Relaxed structures: P-3m1 CaMg2Bi2(0001) on Fd-3m Ge(100)

5 cells of CaMg2Bi2(0001) on 6 of Ge(100), with [1-100] along [011]; the film is strained by +1.4% and −2.4% in the plane and +0.4% along its normal. The learned potential PET-MAD placed the film on the substrate, for up to three pairs of terminations. DFT then relaxed up to 6 Å on each side of the interface, with the rest of the substrate held and the rest of the film rigid, and the same atoms of each slab alone.

The interface (30 Bi, 15 Ca, 96 Ge, 12 H and 30 Mg atoms), relaxed in r2SCAN+rVV10:
183
Lattice="-8.0016 0 0 -4.0008 -12.0024 0 0 0 60.48" pbc="T T F"
H -10.808 -9.987 7.721
H -9.19 -9.995 7.726
H -6.807 -9.987 7.721
H -5.189 -9.995 7.726
H -9.19 -5.994 7.726
H -6.807 -5.986 7.721
H -5.189 -5.994 7.726
H -2.807 -5.986 7.721
H -6.807 -1.985 7.721
H -5.189 -1.994 7.726
H -2.807 -1.985 7.721
H -1.188 -1.994 7.726
Ge -7.996 -9.993 8.665
Ge -3.996 -9.993 8.665
Ge -7.996 -5.992 8.665
Ge -3.996 -5.992 8.665
Ge -7.996 -1.992 8.665
Ge -3.996 -1.992 8.665
Ge -7.998 -11.994 10.042
Ge -3.997 -11.994 10.042
Ge -7.998 -7.993 10.042
Ge -3.997 -7.993 10.042
Ge -7.998 -3.992 10.042
Ge -3.997 -3.992 10.042
Ge -9.999 -11.998 11.451
Ge -5.998 -11.998 11.451
Ge -9.999 -7.997 11.451
Ge -5.998 -7.997 11.451
Ge -5.998 -3.996 11.451
Ge -1.997 -3.996 11.451
Ge -10.001 -9.998 12.873
Ge -6 -9.998 12.873
Ge -6 -5.997 12.873
Ge -2 -5.997 12.873
Ge -6 -1.996 12.873
Ge -2 -1.996 12.873
Ge -8.002 -10.002 14.289
Ge -4.001 -10.002 14.289
Ge -8.002 -6.001 14.289
Ge -4.001 -6.001 14.289
Ge -8.002 -2 14.289
Ge -4.001 -2 14.289
Ge -8.002 -8.002 15.704
Ge -4.001 -8.002 15.704
Ge -8.002 -4.001 15.704
Ge -4.001 -4.001 15.704
Ge -4.001 0 15.704
Ge 0 0 15.704
Ge -10.002 -8.002 17.118
Ge -6.001 -8.002 17.118
Ge -6.001 -4.001 17.118
Ge -2 -4.001 17.118
Ge -6.001 0 17.118
Ge -2 0 17.118
Ge -10.002 -10.002 18.533
Ge -6.001 -10.002 18.533
Ge -6.001 -6.001 18.533
Ge -2 -6.001 18.533
Ge -6.001 -2 18.533
Ge -2 -2 18.533
Ge -8.002 -10.002 19.947
Ge -4.001 -10.002 19.947
Ge -8.002 -6.001 19.947
Ge -4.001 -6.001 19.947
Ge -8.002 -2 19.947
Ge -4.001 -2 19.947
Ge -8.002 -8.002 21.362
Ge -4.001 -8.002 21.362
Ge -8.002 -4.001 21.362
Ge -4.001 -4.001 21.362
Ge -4.001 0 21.362
Ge 0 0 21.362
Ge -10.002 -8.002 22.776
Ge -6.001 -8.002 22.776
Ge -6.001 -4.001 22.776
Ge -2 -4.001 22.776
Ge -6.001 0 22.776
Ge -2 0 22.776
Ge -10.002 -10.002 24.191
Ge -6.001 -10.002 24.191
Ge -6.001 -6.001 24.191
Ge -2 -6.001 24.191
Ge -6.001 -2 24.191
Ge -2 -2 24.191
Ge -7.98 -10.004 25.579
Ge -4.006 -6.116 25.6
Ge -8.001 -5.93 25.6
Ge -3.999 -2.074 25.599
Ge -8.007 -1.888 25.6
Ge -4.02 -10.005 25.693
Ge -7.982 -7.966 26.937
Ge -3.979 -0.04 26.938
Ge -4.032 -4.138 26.962
Ge -8.033 -3.866 26.964
Ge -11.996 -11.988 27.185
Ge -3.998 -8.021 27.183
Ge -2.032 -4.073 28.363
Ge -6.033 -3.936 28.365
Ge -9.869 -7.996 28.452
Ge -5.867 -0.015 28.453
Ge -6.119 -7.955 28.565
Ge -2.117 -0.049 28.566
Ge -9.464 -10.007 29.845
Ge -6.876 -10.004 29.827
Ge -9.466 -5.971 29.832
Ge -6.838 -5.841 29.779
Ge -2.835 -2.167 29.777
Ge -5.464 -2.039 29.834
Mg -7.48 -7.683 31.896
Mg -2.953 -5.445 31.937
Mg -6.954 -2.574 31.936
Mg -3.482 -0.334 31.898
Mg -10.881 -10.013 32.034
Bi -5.809 -10.01 32.511
Bi -5.853 -5.284 32.495
Bi -1.852 -2.732 32.492
Bi -9.857 -7.666 33.37
Bi -5.858 -0.356 33.373
Ca -4.618 -7.61 34.713
Ca -0.619 -0.415 34.715
Ca -8.454 -5.232 34.757
Ca -4.453 -2.795 34.753
Ca -8.471 -10.013 34.893
Bi -11.243 -10.014 36.629
Bi -3.215 -5.201 36.577
Bi -7.215 -2.825 36.576
Bi -7.196 -7.601 36.651
Bi -3.196 -0.425 36.65
Mg -5.919 -10.014 37.624
Mg -9.92 -7.613 37.624
Mg -5.919 -5.213 37.624
Mg -1.918 -2.812 37.624
Mg -5.919 -0.412 37.624
Mg -11.194 -10.015 39.587
Mg -7.193 -7.614 39.587
Mg -3.193 -5.214 39.587
Mg -7.193 -2.813 39.587
Mg -3.193 -0.413 39.587
Bi -5.891 -10.014 40.59
Bi -9.892 -7.614 40.59
Bi -5.891 -5.213 40.59
Bi -1.89 -2.813 40.59
Bi -5.891 -0.412 40.59
Ca -8.557 -10.015 42.448
Ca -4.556 -7.614 42.448
Ca -8.557 -5.214 42.448
Ca -4.556 -2.813 42.448
Ca -0.555 -0.413 42.448
Bi -11.222 -10.015 44.303
Bi -7.221 -7.614 44.303
Bi -3.22 -5.214 44.303
Bi -7.221 -2.813 44.303
Bi -3.22 -0.413 44.303
Mg -5.919 -10.014 45.305
Mg -9.92 -7.613 45.305
Mg -5.919 -5.213 45.305
Mg -1.918 -2.812 45.305
Mg -5.919 -0.412 45.305
Mg -11.194 -10.015 47.268
Mg -7.193 -7.614 47.268
Mg -3.193 -5.214 47.268
Mg -7.193 -2.813 47.268
Mg -3.193 -0.413 47.268
Bi -5.891 -10.014 48.271
Bi -9.892 -7.614 48.271
Bi -5.891 -5.213 48.271
Bi -1.89 -2.813 48.271
Bi -5.891 -0.412 48.271
Ca -8.565 -10.016 50.141
Ca -4.564 -7.615 50.141
Ca -8.565 -5.215 50.141
Ca -4.564 -2.814 50.141
Ca -0.563 -0.414 50.141
Bi -11.227 -10.018 52.118
Bi -7.226 -7.618 52.118
Bi -3.225 -5.217 52.118
Bi -7.226 -2.817 52.118
Bi -3.225 -0.416 52.118
Mg -5.932 -10.015 52.757
Mg -9.933 -7.615 52.757
Mg -5.932 -5.214 52.757
Mg -1.931 -2.814 52.757
Mg -5.932 -0.413 52.757

The strained slab of P-3m1 CaMg2Bi2(0001) alone (30 Bi, 15 Ca and 30 Mg atoms), relaxed in r2SCAN+rVV10:
75
Lattice="-8.0016 0 0 -4.0008 -12.0024 0 0 0 34.56" pbc="T T F"
Mg -11.165 -10.014 6.97
Mg -7.164 -7.614 6.97
Mg -3.163 -5.213 6.97
Mg -7.164 -2.813 6.97
Mg -3.163 -0.412 6.97
Bi -5.865 -10.015 7.609
Bi -9.866 -7.615 7.609
Bi -5.865 -5.214 7.609
Bi -1.865 -2.814 7.609
Bi -5.865 -0.413 7.609
Ca -8.522 -10.019 9.588
Ca -4.521 -7.619 9.588
Ca -8.522 -5.218 9.588
Ca -4.521 -2.818 9.588
Ca -0.52 -0.417 9.588
Bi -11.199 -10.018 11.455
Bi -7.198 -7.618 11.455
Bi -3.197 -5.218 11.455
Bi -7.198 -2.817 11.455
Bi -3.197 -0.416 11.455
Mg -5.902 -10.018 12.457
Mg -9.902 -7.618 12.457
Mg -5.902 -5.218 12.457
Mg -1.901 -2.817 12.457
Mg -5.902 -0.417 12.457
Mg -11.177 -10.02 14.42
Mg -7.176 -7.619 14.42
Mg -3.175 -5.219 14.42
Mg -7.176 -2.818 14.42
Mg -3.175 -0.418 14.42
Bi -5.873 -10.019 15.423
Bi -9.874 -7.619 15.423
Bi -5.873 -5.218 15.423
Bi -1.873 -2.818 15.423
Bi -5.873 -0.417 15.423
Ca -8.539 -10.019 17.28
Ca -4.538 -7.619 17.28
Ca -8.539 -5.218 17.28
Ca -4.538 -2.818 17.28
Ca -0.538 -0.417 17.28
Bi -11.204 -10.019 19.136
Bi -7.204 -7.619 19.136
Bi -3.203 -5.218 19.136
Bi -7.204 -2.818 19.136
Bi -3.203 -0.417 19.136
Mg -5.902 -10.018 20.138
Mg -9.902 -7.618 20.138
Mg -5.902 -5.218 20.138
Mg -1.901 -2.817 20.138
Mg -5.902 -0.417 20.138
Mg -11.177 -10.02 22.101
Mg -7.176 -7.619 22.101
Mg -3.175 -5.219 22.101
Mg -7.176 -2.818 22.101
Mg -3.175 -0.418 22.101
Bi -5.873 -10.019 23.104
Bi -9.874 -7.619 23.104
Bi -5.873 -5.218 23.104
Bi -1.873 -2.818 23.104
Bi -5.873 -0.417 23.104
Ca -8.547 -10.021 24.974
Ca -4.546 -7.62 24.974
Ca -8.547 -5.22 24.974
Ca -4.546 -2.819 24.974
Ca -0.546 -0.419 24.974
Bi -11.209 -10.023 26.951
Bi -7.208 -7.622 26.951
Bi -3.208 -5.222 26.951
Bi -7.208 -2.822 26.951
Bi -3.208 -0.421 26.951
Mg -5.914 -10.02 27.59
Mg -9.915 -7.62 27.59
Mg -5.914 -5.219 27.59
Mg -1.914 -2.819 27.59
Mg -5.914 -0.418 27.59
